Relaxed structures: F-43m InSb(110) on Fm-3m SrSe(100)

2 cells of InSb(110) on 3 of SrSe(100), with [1-10] along [011]; the film is strained by +1.6% and −4.2% in the plane and +0.5% along its normal. The learned potential PET-MAD placed the film on the substrate, for up to three pairs of terminations. DFT then relaxed up to 6 Å on each side of the interface, with the rest of the substrate held and the rest of the film rigid, and the same atoms of each slab alone.

The interface (20 In, 20 Sb, 18 Se and 18 Sr atoms), relaxed in r2SCAN+rVV10:
76
Lattice="4.4203 0 0 0 13.2608 0 0 0 53.76" pbc="T T F"
Se 0.001 0.004 6.914
Se 0.001 4.425 6.914
Se 0.001 8.845 6.914
Sr 2.212 2.214 6.995
Sr 2.212 6.634 6.995
Sr 2.212 11.054 6.995
Sr 0.005 0.005 10.033
Sr 0.005 4.425 10.033
Sr 0.005 8.845 10.033
Se 2.211 2.214 10.058
Se 2.211 6.634 10.058
Se 2.211 11.054 10.058
Se 0 0 13.169
Sr 2.21 2.21 13.169
Se 0 4.42 13.169
Sr 2.21 6.63 13.169
Se 0 8.841 13.169
Sr 2.21 11.051 13.169
Sr 0 0 16.294
Se 2.21 2.21 16.294
Sr 0 4.42 16.294
Se 2.21 6.63 16.294
Sr 0 8.841 16.294
Se 2.21 11.051 16.294
Se 4.418 0.04 19.429
Sr 2.208 2.233 19.44
Sr 2.208 6.633 19.378
Se 4.418 8.847 19.369
Sr 2.208 11.034 19.408
Se 4.418 4.388 19.466
Se 2.205 6.673 22.384
Sr 4.416 8.834 22.452
Se 2.205 11 22.503
Sr 4.416 13.15 22.487
Sr 4.416 4.573 22.613
Se 2.205 2.309 22.894
Sb 4.412 6.72 25.522
Sb 4.413 0.116 25.686
In 2.203 1.786 25.703
In 2.201 8.183 26.308
Sb 2.203 3.624 27.947
In 4.413 5.349 28.041
Sb 2.205 10.308 28.09
In 4.415 12.019 28.061
Sb 4.411 0.341 30.364
In 2.202 2.051 30.364
Sb 4.411 6.971 30.364
In 2.202 8.681 30.364
Sb 2.201 3.656 32.683
In 4.412 5.366 32.683
Sb 2.201 10.286 32.683
In 4.412 11.996 32.683
Sb 4.411 0.341 35.002
In 2.202 2.051 35.002
Sb 4.411 6.971 35.002
In 2.202 8.681 35.002
Sb 2.201 3.656 37.321
In 4.412 5.366 37.32
Sb 2.201 10.286 37.321
In 4.412 11.996 37.32
Sb 4.411 0.341 39.639
In 2.202 2.051 39.639
Sb 4.411 6.971 39.639
In 2.202 8.681 39.639
Sb 2.201 3.656 41.958
In 4.412 5.366 41.958
Sb 2.201 10.286 41.958
In 4.412 11.996 41.958
Sb 4.416 0.39 44.238
Sb 4.416 7.02 44.238
In 2.207 2.114 44.344
In 2.207 8.744 44.344
In 4.409 4.88 46.008
In 4.409 11.511 46.008
Sb 2.198 3.447 46.864
Sb 2.198 10.077 46.864

The strained slab of F-43m InSb(110) alone (20 In and 20 Sb atoms), relaxed in r2SCAN+rVV10:
40
Lattice="4.4203 0 0 0 13.2608 0 0 0 34.56" pbc="T T F"
Sb 4.401 0.139 6.559
Sb 4.401 6.769 6.559
In 2.191 1.58 7.424
In 2.191 8.21 7.424
In 4.404 5.452 9.079
In 4.404 12.082 9.079
Sb 2.194 3.722 9.207
Sb 2.194 10.352 9.207
Sb 4.404 0.349 11.483
In 2.195 2.059 11.483
Sb 4.404 6.98 11.483
In 2.195 8.69 11.483
Sb 2.193 3.665 13.802
In 4.405 5.375 13.802
Sb 2.193 10.295 13.802
In 4.405 12.005 13.802
Sb 4.404 0.349 16.121
In 2.195 2.059 16.121
Sb 4.404 6.98 16.121
In 2.195 8.69 16.121
Sb 2.193 3.665 18.439
In 4.405 5.375 18.439
Sb 2.193 10.295 18.439
In 4.405 12.005 18.439
Sb 4.404 0.349 20.758
In 2.195 2.059 20.758
Sb 4.404 6.98 20.758
In 2.195 8.69 20.758
Sb 2.193 3.665 23.077
In 4.405 5.375 23.077
Sb 2.193 10.295 23.077
In 4.405 12.005 23.077
Sb 4.408 0.399 25.356
Sb 4.408 7.029 25.356
In 2.2 2.123 25.463
In 2.2 8.753 25.463
In 4.401 4.889 27.127
In 4.401 11.52 27.127
Sb 2.191 3.456 27.983
Sb 2.191 10.086 27.983
